Relaxed point defects in Sr4Li4AsSb3 (Pm)

Each is one defect in a periodic cell, named by the atoms that it adds and removes. Nearby atoms may have rearranged, and its site needn't be the most stable one. Unless it was free, the lattice is the bulk crystal's, which may come from another functional.

As in place of one Sr atom (As5Li16Sb12Sr15, charge -3), loosely relaxed in r2SCAN:
48
Lattice="-7.9491 0 -8.3921 7.977 0 -8.4187 7.963 -9.494 -0.0133" pbc="T T T"
Sr 0.186 -2.156 -14.373
As 8.753 -8.426 -13.763
Li 6.204 -9.184 -13.467
As 2.162 -4.726 -13.481
Li 5.112 -4.726 -13.267
As 2.734 -0.316 -13.142
Li 10.238 -7.015 -12.164
Li 2.651 -7.006 -12.083
Li 2.748 -2.57 -12.017
Sb 5.809 -2.383 -11.926
Sb -2.11 -2.25 -11.924
Sb 5.625 -7.015 -11.823
Sr 8.01 -4.764 -11.095
Sr 8.106 -9.4 -10.956
Sr 0.077 -4.678 -10.855
Sr 4.026 -9.409 -10.311
Sr 11.976 -9.434 -10.303
Sr 4.023 -4.725 -10.032
Sb 1.789 -7.065 -9.332
Sb 9.742 -7.04 -9.232
Sb 1.801 -2.302 -9.201
Li 6.629 -7.045 -9.073
Li 6.686 -2.373 -9.099
Li -1.295 -2.292 -9.107
Li -1.215 -7.09 -8.954
Li 9.245 -9.444 -7.766
Li 0.833 -9.075 -7.796
Li 9.208 -4.676 -7.785
Sb 6.021 -0.029 -7.825
Sb 6.143 -9.441 -7.684
Sb -1.865 -4.716 -7.678
Sb 6.177 -4.687 -7.582
Li 0.607 -5.959 -6.663
Sr -3.981 -2.388 -6.701
Sr 11.944 -7.16 -6.601
Sr 3.96 -2.219 -6.558
Sr 3.703 -7.194 -6.531
Sr 0.093 -2.469 -6.103
Sr 7.956 -7.05 -5.982
As 9.978 -9.447 -5.073
Li 5.375 -9.455 -4.925
Li 5.197 -4.676 -4.909
As 2.322 -4.561 -4.87
Li 2.605 -2.263 -3.666
Sb 5.804 -7.048 -3.491
Sr 7.996 -9.443 -2.596
Sr 3.988 -4.696 -1.904
Sb 1.745 -2.278 -0.815

As in place of one Sr atom (As5Li16Sb12Sr15, charge -5), loosely relaxed in r2SCAN:
48
Lattice="-7.9491 0 -8.3921 7.977 0 -8.4187 7.963 -9.494 -0.0133" pbc="T T T"
Sr 0.109 -2.401 -14.483
Li 6.296 -8.91 -13.633
As 8.241 -7.116 -13.636
Li 6.29 -5.338 -13.64
As 1.936 -4.817 -13.452
As 2.525 -0.376 -13.326
Li 2.542 -2.575 -12.078
Li 2.498 -7.111 -12.024
Sb 5.908 -2.526 -11.965
Sb -2.057 -2.219 -11.962
Sb 5.355 -7.12 -11.738
Sr 8.138 -4.974 -11.272
Sr 8.128 -9.277 -11.245
Sr -0.017 -4.827 -10.745
Sr 3.965 -0.065 -10.407
Sr 3.966 -4.731 -10.199
Sr -4.02 -0.015 -10.199
Sb 9.773 -7.124 -9.274
Sb 1.77 -2.317 -9.257
Sb 1.793 -7.115 -9.208
Li 6.734 -2.508 -9.206
Li -1.254 -2.23 -9.181
Li 6.538 -7.112 -9.118
Li 9.14 -9.456 -7.9
Li 9.14 -4.797 -7.9
Sb 6.065 -0.096 -7.853
Li -0.716 -7.115 -7.766
Sb -1.902 -4.647 -7.838
Sb 6.108 -9.489 -7.672
Sb 6.105 -4.751 -7.665
Li 1.031 -5.401 -6.859
Li 1.005 -8.833 -6.84
Sr 11.803 -7.12 -6.553
Sr -4.042 -2.559 -6.56
Sr 3.922 -2.176 -6.572
Sr 3.744 -7.121 -6.525
Sr 0.089 -2.343 -6.075
Sr 7.883 -7.121 -5.994
As 9.879 -9.422 -5.045
Li 5.227 -4.632 -4.958
As 2.52 -4.365 -4.921
Li -2.729 -0.1 -4.938
Li 2.391 -7.121 -3.869
Li 2.52 -2.179 -3.665
Sb 5.673 -7.117 -3.6
Sr 7.942 -9.401 -2.362
Sr 3.951 -4.684 -2
Sb 1.747 -2.433 -0.852

As in place of one Sr atom (As5Li16Sb12Sr15, charge -2, atomic moments summing to 0.5 μB), loosely relaxed in r2SCAN:
48
Lattice="-7.9491 0 -8.3921 7.977 0 -8.4187 7.963 -9.494 -0.0133" pbc="T T T"
Sr 0.097 -2.269 -14.359
As 8.492 -8.493 -13.857
As 2.158 -4.709 -13.47
Li 5.922 -9.333 -13.349
Li 5.143 -4.725 -13.273
As 2.604 -0.18 -13.214
Li 10.308 -7.063 -12.166
Li 2.665 -7.023 -12.094
Li 2.725 -2.5 -12.026
Sb 5.791 -2.358 -11.929
Sb -2.155 -2.301 -11.892
Sb 5.659 -7.029 -11.826
Sr 8.014 -4.755 -11.088
Sr 8.049 -9.431 -10.937
Sr 0.08 -4.69 -10.842
Sr 4.022 -9.423 -10.29
Sr 11.993 -9.436 -10.29
Sr 4.019 -4.71 -10.076
Sb 1.801 -7.084 -9.349
Sb 9.741 -7.066 -9.245
Sb 1.81 -2.291 -9.227
Li 6.641 -7.052 -9.071
Li 6.721 -2.374 -9.101
Li -1.33 -2.314 -9.093
Li -1.175 -7.095 -8.949
Li 1.005 -9.222 -7.885
Li 9.244 -9.45 -7.771
Li 9.22 -4.696 -7.793
Sb 6.103 -0.015 -7.762
Sb 6.149 -9.448 -7.677
Sb -1.877 -4.719 -7.661
Sb 6.168 -4.701 -7.593
Sr -3.998 -2.382 -6.673
Sr 3.742 -7.119 -6.585
Sr 11.94 -7.143 -6.609
Li 0.537 -6.004 -6.613
Sr 3.934 -2.273 -6.583
Sr 0.091 -2.477 -6.115
Sr 7.969 -7.059 -5.985
As 10.027 -9.463 -5.087
Li 5.359 -9.436 -4.946
Li 5.185 -4.699 -4.891
As 2.304 -4.619 -4.88
Li 2.636 -2.297 -3.67
Sb 5.803 -7.071 -3.489
Sr 8.014 -9.456 -2.643
Sr 3.984 -4.729 -1.881
Sb 1.744 -2.299 -0.814

As in place of one Sr atom (As5Li16Sb12Sr15, charge -4, atomic moments summing to 0.4 μB), relaxed in r2SCAN:
48
Lattice="-7.9491 0 -8.3921 7.977 0 -8.4187 7.963 -9.494 -0.0133" pbc="T T T"
Li 8.856 -8.758 -15.208
Sr 0.124 -2.412 -14.5
Li 6.068 -9.19 -13.526
As 7.813 -7.135 -13.471
Li 6.026 -5.029 -13.511
As 2.018 -4.787 -13.457
As 2.514 -0.237 -13.366
Li 10.183 -7.118 -12.395
Li 2.522 -7.115 -12.055
Li 2.627 -2.488 -12.101
Sb 5.887 -2.508 -11.981
Sb -2.068 -2.237 -11.977
Sb 5.426 -7.12 -11.714
Sr 8.135 -9.337 -11.178
Sr 8.123 -4.921 -11.205
Sr 0.03 -4.807 -10.761
Sr 11.956 -9.48 -10.423
Sr 3.966 -4.706 -10.193
Sr -4.009 -0.041 -10.199
Sb 9.784 -7.121 -9.267
Sb 1.798 -2.296 -9.279
Sb 1.817 -7.115 -9.17
Li 6.735 -2.499 -9.212
Li -1.251 -2.243 -9.188
Li 6.63 -7.115 -9.091
Li 9.214 -9.455 -7.88
Li -0.824 -7.118 -7.934
Li 9.207 -4.794 -7.886
Sb -1.882 -4.618 -7.82
Sb 6.089 -0.127 -7.845
Sb 6.155 -9.487 -7.688
Sb 6.149 -4.753 -7.679
Li 0.889 -5.49 -6.772
Sr 3.889 -7.125 -6.581
Sr 11.898 -7.123 -6.581
Sr -4.042 -2.478 -6.619
Sr 3.931 -2.249 -6.62
Sr 0.11 -2.332 -6.098
Sr 7.96 -7.119 -6.001
As 9.954 -9.449 -5.05
Li 5.263 -4.658 -4.956
As 2.496 -4.502 -4.948
Li -2.689 -0.076 -4.941
Li 2.587 -2.264 -3.69
Sb 5.775 -7.116 -3.603
Sr 7.984 -9.424 -2.378
Sr 3.977 -4.756 -2.002
Sb 1.77 -2.449 -0.88

Sb in place of one Li atom (As4Li15Sb13Sr16, charge +2), loosely relaxed in r2SCAN:
48
Lattice="-7.9491 0 -8.3921 7.977 0 -8.4187 7.963 -9.494 -0.0133" pbc="T T T"
Sr 0.073 -2.42 -14.313
Sr 8.051 -7.117 -14.153
As 10.167 -9.488 -13.422
As 2.225 -4.742 -13.428
Li 5.089 -9.476 -13.191
Li 5.102 -4.741 -13.183
Li 2.735 -7.126 -12.066
Li 2.733 -2.376 -12.06
Sb -2.182 -2.383 -11.857
Sb 5.73 -7.119 -11.811
Sb 5.771 -2.366 -11.85
Sr 0.122 -4.697 -11.052
Sr 8.034 -4.741 -10.937
Sr 0.084 -0.004 -10.946
Sr 4.023 -0.024 -10.185
Sr 4.065 -4.697 -10.15
Sr -3.881 -0.052 -10.13
Sb 1.845 -7.122 -9.205
Sb 9.79 -7.125 -9.228
Sb 1.782 -2.383 -9.203
Li 6.704 -7.129 -9.052
Li -1.201 -2.36 -9.062
Li 6.758 -2.373 -9.074
Sb -1.219 -7.106 -9.017
Li 9.258 -4.748 -7.766
Li 1.324 -4.73 -7.692
Li -6.64 -0.017 -7.681
Li 1.294 -0.005 -7.746
Sb 6.198 -4.731 -7.628
Sb -1.782 -0.02 -7.569
Sb -1.794 -4.677 -7.523
Sb 6.177 -0.042 -7.484
Sr 3.952 -7.109 -6.626
Sr 11.841 -7.108 -6.593
Sr 3.895 -2.413 -6.606
Sr -4.077 -2.333 -6.591
Sr 8.002 -7.117 -5.989
Sr 0.055 -2.329 -5.893
As 10.18 -9.487 -5.042
As 2.19 -4.745 -4.992
Li 5.164 -4.707 -4.877
Li -2.828 -0.032 -4.866
Li 2.718 -2.367 -3.662
Li 2.718 -7.126 -3.649
Sb 5.704 -7.13 -3.607
Sr 0.118 -0.043 -2.662
Sr 3.98 -4.724 -1.811
Sb 1.771 -2.353 -0.809

Sb in place of one Li atom (As4Li15Sb13Sr16, charge +4), loosely relaxed in r2SCAN:
48
Lattice="-7.9491 0 -8.3921 7.977 0 -8.4187 7.963 -9.494 -0.0133" pbc="T T T"
Sr 7.994 -7.029 -14.337
Sr 0.032 -2.468 -14.332
As 2.355 0 -13.457
As 2.234 -4.74 -13.419
Li 5.118 -4.772 -13.261
Li 5.219 -9.49 -13.237
Li 2.751 -7.123 -12.072
Li 2.702 -2.422 -12.04
Sb 5.808 -7.112 -11.796
Sb -2.151 -2.387 -11.795
Sb 5.753 -2.348 -11.832
Sr 0.141 -0.004 -10.985
Sr 8.101 -4.786 -10.944
Sr 0.145 -4.701 -10.938
Sr -3.961 -0.007 -10.201
Sr 3.998 -4.776 -10.138
Sr 4.059 -0.008 -9.898
Sb 9.737 -7.16 -9.207
Sb 1.765 -7.122 -9.249
Sb 1.776 -2.346 -9.185
Li 6.733 -7.045 -9.028
Li -1.229 -2.429 -9.021
Li 6.829 -2.318 -8.962
Li -1.136 -7.168 -8.945
Li 9.238 -4.76 -7.789
Li 1.263 -4.748 -7.777
Li -6.681 -0.004 -7.763
Li 1.364 -0.009 -7.65
Sb -1.765 -4.778 -7.62
Sb 6.206 -4.72 -7.647
Sb 6.176 -9.476 -7.53
Sb 14.254 -9.49 -7.525
Sr 3.87 -6.894 -6.78
Sr -4.099 -2.588 -6.761
Sr 11.933 -7.139 -6.622
Sr 3.965 -2.347 -6.61
Sr 8.087 -7.065 -5.945
Sr 0.118 -2.44 -5.931
As 2.225 -4.754 -5.002
As 2.2 -0.004 -5.002
Sb 5.03 -9.49 -4.887
Li 5.119 -4.691 -4.874
Li 2.728 -2.381 -3.672
Li 2.682 -7.082 -3.64
Sb 5.737 -7.173 -3.464
Sr 0.161 0 -2.547
Sr 3.987 -4.726 -1.746
Sb 1.754 -2.378 -0.844

Sb in place of one Li atom (As4Li15Sb13Sr16, charge -2), relaxed in r2SCAN:
48
Lattice="-7.9491 0 -8.3921 7.977 0 -8.4187 7.963 -9.494 -0.0133" pbc="T T T"
Sr 0.056 -2.402 -14.351
Sr 8.01 -7.088 -14.307
As 2.235 -0.348 -13.567
As 2.246 -4.808 -13.395
Li 5.137 -4.748 -13.199
Li -2.813 -0.028 -13.208
Li 2.745 -2.44 -12.108
Li 2.693 -7.184 -12.027
Sb 5.677 -7.143 -11.81
Sb -2.16 -2.38 -11.828
Sb 5.761 -2.378 -11.81
Sr 8.173 -9.343 -11.105
Sr 0.162 -4.755 -10.994
Sr 7.87 -4.73 -10.696
Sr 11.91 -9.27 -10.382
Sr 4.003 -4.78 -10.095
Sr -3.918 -0.044 -10.111
Sb 1.805 -2.324 -9.315
Sb 1.842 -7.16 -9.151
Li -1.163 -2.342 -9.063
Li 6.636 -7.189 -8.963
Li -1.152 -7.121 -9.015
Li 6.668 -2.321 -9.025
Sb 9.709 -7.222 -8.9
Li 1.238 -4.718 -7.867
Li 9.309 -4.781 -7.653
Li -6.636 -0.064 -7.696
Li 1.276 -0.105 -7.699
Sb 14.144 -9.473 -7.641
Sb -1.755 -4.768 -7.563
Sb 6.197 -4.762 -7.59
Sb -1.8 -0.044 -7.559
Sr 3.944 -2.285 -6.735
Sr 11.909 -7.16 -6.566
Sr -4.041 -2.441 -6.649
Sr 3.821 -7.184 -6.33
Sr 8.049 -7.176 -5.959
Sr 0.008 -2.384 -5.906
As 2.249 -4.472 -5.507
As 2.216 -0.05 -4.97
Li 5.224 -4.706 -4.892
Li -2.701 -0.077 -4.865
Li 2.73 -2.433 -3.727
Sb 6.022 -7.134 -3.451
Sb 2.104 -6.401 -3.545
Sr 0.142 -0.043 -2.521
Sr 4.081 -4.84 -1.702
Sb 1.803 -2.425 -0.832

Sb in place of one Li atom (As4Li15Sb13Sr16, charge -4), relaxed in r2SCAN:
48
Lattice="-7.9491 0 -8.3921 7.977 0 -8.4187 7.963 -9.494 -0.0133" pbc="T T T"
Sr 8.061 -7.137 -14.317
Sr 0.012 -2.388 -14.335
As 2.2 -0.46 -13.831
As 2.249 -4.742 -13.301
Li 5.199 -4.717 -13.23
Li -2.784 -0.006 -13.217
Li 2.726 -2.368 -12.164
Sb 10.164 -7.241 -11.986
Li 2.651 -7.133 -12.006
Sb 5.689 -7.12 -11.81
Sb -2.18 -2.368 -11.819
Sb 5.802 -2.374 -11.818
Sr 8.169 -4.884 -10.986
Sr 8.102 -9.384 -10.915
Sr 0.151 -4.718 -10.916
Sr 11.933 -9.279 -10.242
Sr 4.018 -4.731 -10.165
Sr -3.935 -0.006 -10.124
Sb 1.819 -2.298 -9.264
Sb 1.836 -7.122 -9.145
Li -1.24 -2.358 -9.052
Li 6.752 -2.4 -9.077
Li -1.176 -7.12 -9.004
Li 6.654 -7.1 -8.955
Sb 9.681 -7.089 -8.709
Li -6.651 -0.132 -7.78
Li 1.317 -4.657 -7.74
Sb 14.142 -9.483 -7.637
Sb -1.774 -4.767 -7.633
Sb 6.158 -4.732 -7.59
Li 9.295 -4.708 -7.599
Sb -1.791 -0.014 -7.583
Li 1.354 -0.013 -7.618
Sr -4.028 -2.464 -6.733
Sr 3.925 -2.309 -6.694
Sr 11.906 -7.107 -6.525
Sr 3.788 -7.134 -6.359
Sr 8.015 -7.121 -5.923
Sr 0.024 -2.345 -5.919
As 2.177 -4.333 -5.304
As 10.18 -9.459 -4.954
Li 5.216 -4.683 -4.893
Li -2.793 -0.074 -4.873
Li 2.71 -2.326 -3.741
Sb 6.03 -7.121 -3.432
Sr 0.142 -0.024 -2.531
Sr 3.896 -4.979 -1.914
Sb 1.811 -2.446 -0.922

Sb in place of one Li atom (As4Li15Sb13Sr16, charge +1, atomic moments summing to 0.4 μB), loosely relaxed in r2SCAN:
48
Lattice="-7.9491 0 -8.3921 7.977 0 -8.4187 7.963 -9.494 -0.0133" pbc="T T T"
Sr 8.061 -7.117 -14.292
Sr 0.091 -2.451 -14.285
As 2.228 -4.75 -13.408
As 2.215 -0.006 -13.416
Li 5.102 -9.491 -13.196
Li 5.109 -4.734 -13.192
Li 2.757 -7.125 -12.057
Li 2.751 -2.371 -12.047
Sb 5.774 -7.12 -11.852
Sb -2.168 -2.4 -11.834
Sb 5.779 -2.345 -11.836
Sr 8.053 -9.492 -10.993
Sr 0.102 -4.798 -10.953
Sr 8.035 -4.746 -10.969
Sr 12.005 -9.485 -10.178
Sr 4.072 -4.718 -10.157
Sr -3.878 -0.025 -10.133
Sb 1.874 -7.121 -9.19
Sb 9.752 -7.126 -9.236
Sb 1.801 -2.371 -9.214
Li 6.698 -7.13 -9.07
Li -1.184 -2.356 -9.063
Li 6.768 -2.384 -9.069
Li 9.251 -4.745 -7.777
Li 1.291 -0.012 -7.753
Li 1.351 -4.707 -7.686
Li -6.615 -0.035 -7.671
Sb 6.212 -4.732 -7.644
Sb -1.769 -0.023 -7.576
Sb -1.733 -4.621 -7.494
Sb 6.206 -0.108 -7.433
Sr 3.964 -7.105 -6.653
Sr 11.848 -7.112 -6.609
Sr 3.903 -2.404 -6.604
Sr -4.059 -2.346 -6.599
Sr 8.021 -7.115 -5.999
Sr 0.065 -2.294 -5.859
As 10.174 -9.481 -5.013
As 2.203 -4.728 -4.994
Li 5.163 -4.703 -4.879
Li -2.836 -0.029 -4.874
Li 2.718 -7.132 -3.69
Sb 5.711 -7.127 -3.691
Li 2.727 -2.363 -3.644
Sr 8.056 -9.434 -2.568
Sr 3.994 -4.753 -1.794
Sb 1.781 -2.362 -0.812
Sb 6.271 -7.113 -0.619

Sb in place of one Li atom (As4Li15Sb13Sr16, charge +3, atomic moments summing to 0.5 μB), relaxed in r2SCAN:
48
Lattice="-7.9491 0 -8.3921 7.977 0 -8.4187 7.963 -9.494 -0.0133" pbc="T T T"
Sr 8.011 -7.054 -14.332
Sr 0.041 -2.448 -14.326
As 2.234 -4.737 -13.422
As 2.244 0 -13.435
Li 5.127 -4.77 -13.262
Li -2.752 0 -13.226
Li 2.747 -7.123 -12.073
Li 2.706 -2.411 -12.047
Sb 5.796 -7.109 -11.823
Sb -2.159 -2.389 -11.798
Sb 5.776 -2.381 -11.802
Sr 8.091 -9.492 -10.96
Sr 8.117 -4.79 -10.95
Sr 0.162 -4.706 -10.944
Sr -3.961 -0.005 -10.193
Sr 4.001 -4.773 -10.145
Sr 4.041 -0.005 -9.939
Sb 1.776 -7.121 -9.24
Sb 9.761 -7.144 -9.206
Sb 1.796 -2.358 -9.192
Li -1.147 -7.145 -8.951
Li 6.737 -7.058 -9.045
Li -1.214 -2.429 -9.037
Li 6.815 -2.335 -8.976
Li 9.239 -4.755 -7.78
Li 1.267 -4.75 -7.766
Li -6.688 -0.006 -7.755
Li 1.361 -0.009 -7.67
Sb -1.756 -4.766 -7.597
Sb 6.204 -4.735 -7.63
Sb -1.738 -0.002 -7.615
Sb 14.232 -9.493 -7.546
Sr 3.874 -6.943 -6.756
Sr -4.091 -2.544 -6.739
Sr 11.915 -7.131 -6.619
Sr 3.945 -2.359 -6.609
Sr 8.081 -7.085 -5.958
Sr 0.107 -2.42 -5.934
As 2.225 -4.756 -5.004
As 2.199 -0.004 -5.005
Sb 5.02 -9.48 -4.879
Li 5.117 -4.706 -4.862
Li 2.725 -2.386 -3.667
Li 2.691 -7.088 -3.639
Sb 5.774 -7.107 -3.42
Sr 8.124 -9.491 -2.559
Sr 3.992 -4.725 -1.737
Sb 1.76 -2.376 -0.837

Sb in place of one Li atom (As4Li15Sb13Sr16, charge -1, atomic moments summing to 0.4 μB), relaxed in r2SCAN:
48
Lattice="-7.9491 0 -8.3921 7.977 0 -8.4187 7.963 -9.494 -0.0133" pbc="T T T"
Sr 7.954 -7.126 -14.337
Sr 0.053 -2.39 -14.344
As 2.232 -0.255 -13.542
As 2.232 -4.769 -13.417
Li 5.13 -4.737 -13.22
Li -2.827 -0.019 -13.212
Li 2.748 -2.407 -12.085
Li 2.696 -7.157 -12.026
Sb 10.091 -6.731 -11.96
Sb 5.672 -7.13 -11.821
Sb -2.17 -2.378 -11.831
Sb 5.77 -2.374 -11.826
Sr 8.078 -9.412 -11.027
Sr 0.166 -4.747 -10.966
Sr 7.932 -4.745 -10.837
Sr 11.957 -9.312 -10.334
Sr 4.009 -4.76 -10.118
Sr -3.925 -0.022 -10.114
Sb 1.812 -2.329 -9.262
Sb 1.843 -7.142 -9.143
Li -1.2 -2.368 -9.052
Li -1.162 -7.119 -9.028
Li 6.639 -7.149 -8.984
Li 6.693 -2.343 -9.043
Sb 9.688 -7.174 -8.939
Li 1.255 -4.737 -7.794
Li 9.292 -4.745 -7.677
Li 1.288 -0.087 -7.701
Li -6.653 -0.047 -7.718
Sb 14.139 -9.487 -7.644
Sb -1.77 -4.761 -7.59
Sb 6.186 -4.752 -7.602
Sb -1.781 -0.032 -7.58
Sr 3.946 -2.316 -6.689
Sr 11.907 -7.142 -6.575
Sr -4.039 -2.426 -6.65
Sr 3.899 -7.167 -6.431
Sr 8.048 -7.153 -5.946
Sr 0.011 -2.375 -5.919
As 2.207 -4.542 -5.286
As 2.218 -0.035 -4.974
Li 5.278 -4.712 -4.885
Li -2.682 -0.053 -4.861
Li 2.74 -2.368 -3.68
Sb 6.025 -7.129 -3.456
Sr 0.141 -0.027 -2.524
Sr 4.07 -4.861 -1.78
Sb 1.801 -2.43 -0.84

Sb in place of one Sr atom (As4Li16Sb13Sr15, charge +1), loosely relaxed in r2SCAN:
48
Lattice="-7.9491 0 -8.3921 7.977 0 -8.4187 7.963 -9.494 -0.0133" pbc="T T T"
Sr 8.102 -7.119 -14.31
Sr 0.022 -2.388 -14.287
As 2.189 -4.765 -13.353
As 2.165 -0.094 -13.357
Li 5.23 -9.485 -13.245
Li 5.247 -4.746 -13.246
Li 2.761 -7.129 -12.065
Li 2.672 -2.36 -12.03
Sb 5.772 -7.123 -11.851
Sb 5.753 -2.349 -11.852
Sb -2.225 -2.405 -11.844
Sr 8.065 -9.471 -10.98
Sr 8.072 -4.769 -10.965
Sr 0.066 -4.705 -10.891
Sr 11.981 -9.466 -10.186
Sr 4.016 -4.704 -10.239
Sr -3.927 -0.045 -10.196
Sb 9.747 -7.127 -9.163
Sb 1.744 -2.336 -9.152
Sb 1.966 -7.128 -9.066
Li 6.775 -7.12 -9.107
Li -1.313 -2.375 -9.067
Li 6.656 -2.351 -9.092
Li -1.37 -7.124 -8.952
Li 9.347 -9.458 -7.686
Li 9.365 -4.792 -7.691
Sb 6.099 -9.419 -7.617
Sb 6.062 -4.831 -7.641
Sb -1.764 -4.73 -7.589
Li 1.383 -4.716 -7.635
Li -6.617 -0.044 -7.617
Sb 6.204 -0.013 -7.584
Sb 4.22 -7.127 -7.106
Sr 11.908 -7.113 -6.598
Sr 3.899 -2.332 -6.556
Sr -4.063 -2.405 -6.533
Sr 7.997 -7.113 -5.88
Sr 0.017 -2.372 -5.884
As 10.136 -9.48 -4.971
As 2.145 -4.653 -4.959
Li 4.972 -9.301 -4.915
Li 4.96 -4.933 -4.923
Li 2.985 -7.129 -4.13
Li 2.675 -2.387 -3.625
Sb 5.867 -7.12 -3.341
Sr 0.058 -0.042 -2.503
Sr 3.99 -4.782 -1.77
Sb 1.726 -2.404 -0.728

Sb in place of one Sr atom (As4Li16Sb13Sr15, charge -1), loosely relaxed in r2SCAN:
48
Lattice="-7.9491 0 -8.3921 7.977 0 -8.4187 7.963 -9.494 -0.0133" pbc="T T T"
Sr 8.081 -7.121 -14.345
Sr 0.034 -2.341 -14.247
As 2.181 -4.76 -13.333
As 2.143 -0.131 -13.316
Li 5.17 -9.481 -13.189
Li 5.203 -4.747 -13.194
Li 2.656 -7.126 -12.035
Li 2.682 -2.433 -11.978
Sb 5.801 -7.121 -11.844
Sb -2.245 -2.374 -11.792
Sb 5.745 -2.388 -11.801
Sr 8.09 -9.489 -10.913
Sr 8.095 -4.754 -10.911
Sr 0.046 -4.738 -10.885
Sr 11.915 -9.43 -10.249
Sr 4.029 -9.387 -10.07
Sr 4.021 -4.843 -10.099
Sb 1.603 -7.128 -9.188
Li 6.748 -7.109 -9.098
Sb 9.712 -7.126 -9.075
Sb 1.78 -2.382 -9.125
Li 6.657 -2.321 -9.066
Li -1.321 -7.123 -8.981
Li -1.324 -2.41 -9.046
Li 1.427 -4.762 -7.626
Li 9.349 -4.751 -7.643
Sb -1.833 -4.736 -7.551
Sb 6.275 -4.698 -7.596
Li -6.568 -0.007 -7.612
Sb -1.699 -0.042 -7.553
Li 1.389 -0.001 -7.624
Sb 6.135 -0.017 -7.558
Sb 4.473 -7.112 -7.489
Sr 11.885 -7.117 -6.584
Sr -4.067 -2.399 -6.5
Sr 3.907 -2.343 -6.529
Sr 7.987 -7.116 -5.878
Sr 0.036 -2.414 -5.851
Li 4.944 -9.168 -5.07
Li 4.937 -5.067 -5.063
As 10.138 -9.476 -4.959
As 2.132 -4.627 -4.93
Li 3.155 -7.12 -4.623
Li 2.7 -2.319 -3.568
Sb 5.807 -7.13 -3.34
Sr 0.041 -0.013 -2.501
Sr 3.945 -4.822 -1.816
Sb 1.776 -2.367 -0.721

Sb in place of one Sr atom (As4Li16Sb13Sr15, charge -3), loosely relaxed in r2SCAN:
48
Lattice="-7.9491 0 -8.3921 7.977 0 -8.4187 7.963 -9.494 -0.0133" pbc="T T T"
Sr 0.156 -2.182 -14.368
Sb 8.584 -8.126 -13.634
As 2.139 -4.715 -13.479
Li 6.039 -9.294 -13.408
Li 5.082 -4.736 -13.279
As 2.694 -0.282 -13.253
Li 2.629 -7.017 -12.089
Li 2.72 -2.534 -12.041
Sb 5.828 -2.422 -11.938
Sb -2.12 -2.259 -11.889
Sb 5.543 -7.041 -11.817
Sr 8.072 -4.917 -11.265
Sr 8.058 -9.414 -10.835
Sr 0.088 -4.693 -10.844
Sr 11.954 -9.486 -10.322
Sr 3.973 -9.426 -10.279
Sr 4.002 -4.712 -10.059
Sb 1.79 -7.068 -9.339
Sb 9.766 -7.047 -9.212
Sb 1.797 -2.32 -9.203
Li 6.615 -7.023 -9.063
Li 6.736 -2.445 -9.142
Li -1.291 -2.315 -9.081
Li -1.152 -7.114 -8.854
Li 0.903 -9.113 -7.784
Li 9.169 -4.683 -7.823
Sb 6.028 -0.087 -7.849
Sb 6.156 -9.443 -7.682
Li 9.285 -9.442 -7.748
Sb -1.849 -4.716 -7.654
Sb 6.165 -4.703 -7.574
Li 0.76 -5.748 -6.875
Sr -4.019 -2.395 -6.703
Sr 11.934 -7.179 -6.607
Sr 3.749 -7.139 -6.558
Sr 3.937 -2.242 -6.584
Sr 0.11 -2.425 -6.083
Sr 7.973 -7.052 -5.978
As 9.979 -9.437 -5.062
Li 5.346 -9.471 -4.929
Li 5.177 -4.66 -4.89
As 2.396 -4.509 -4.913
Li 2.606 -2.248 -3.675
Li 2.557 -6.996 -3.645
Sb 5.765 -7.057 -3.488
Sr 7.992 -9.461 -2.581
Sr 3.983 -4.664 -1.858
Sb 1.74 -2.307 -0.834

Sb in place of one Sr atom (As4Li16Sb13Sr15, charge -5), relaxed in r2SCAN:
48
Lattice="-7.9491 0 -8.3921 7.977 0 -8.4187 7.963 -9.494 -0.0133" pbc="T T T"
Sr 0.2 -2.148 -14.309
Sr 8.236 -7.133 -14.129
As 2.359 -4.678 -13.52
Li 5.124 -9.452 -13.133
Li 5.136 -4.784 -13.137
As 2.164 -0.197 -12.934
Li 2.879 -7.123 -12.326
Li 2.766 -2.537 -11.892
Sb 5.808 -7.12 -11.805
Sb 5.818 -2.55 -11.733
Sb -2.159 -2.2 -11.716
Sr 0.017 -4.629 -11.318
Sr 8.055 -9.401 -10.643
Sr 8.062 -4.835 -10.631
Sr 4.053 -0.031 -10.3
Sb 1.433 -7.121 -10.229
Sr 4.04 -4.962 -9.876
Sr 4.029 -9.265 -9.847
Li -1.19 -7.122 -9.178
Sb 9.944 -7.122 -9.085
Sb 1.898 -2.517 -9.111
Li -1.146 -2.443 -8.985
Li 6.819 -2.287 -8.998
Li 1.216 -9.099 -8.166
Li 1.219 -5.15 -8.181
Li 5.669 -7.118 -8.023
Sb 14.238 -9.439 -7.594
Sb -1.69 -4.807 -7.572
Li 9.455 -4.653 -7.629
Li 1.483 -0.103 -7.614
Sb 6.477 -4.596 -7.486
Sb -1.483 -0.15 -7.459
Sb 3.1 -7.097 -7.338
Sr 12.054 -7.124 -6.704
Sr 4.028 -2.502 -6.449
Sr -3.919 -2.259 -6.426
Sr 8.133 -7.11 -5.899
Sr 0.187 -2.619 -5.9
Li 4.536 -8.615 -5.54
Li 4.54 -5.613 -5.53
As 2.355 -0.068 -5.126
As 2.153 -4.533 -4.498
Li 2.896 -7.111 -3.954
Sb 5.703 -7.129 -3.455
Li 2.786 -2.201 -3.467
Sr 0.011 -0.115 -2.939
Sr 4.043 -4.718 -1.883
Sb 1.882 -2.221 -0.669
